Relaxed structures: RbCdF3

In RbCdF3, a fraction x of the Cd atoms was replaced by Hg. Every composition used one cell of 10 atoms with 2 of these sites, and the atoms and the lattice relaxed.

RbHgF3 (Pm-3m), relaxed in PBE (VASP):
{"group": "Pm-3m", "cell": {"a": 4.626}, "sites": [["F", "3c", 0, 0.5, 0.5], ["Hg", "1b", 0.5, 0.5, 0.5], ["Rb", "1a", 0, 0, 0]]}
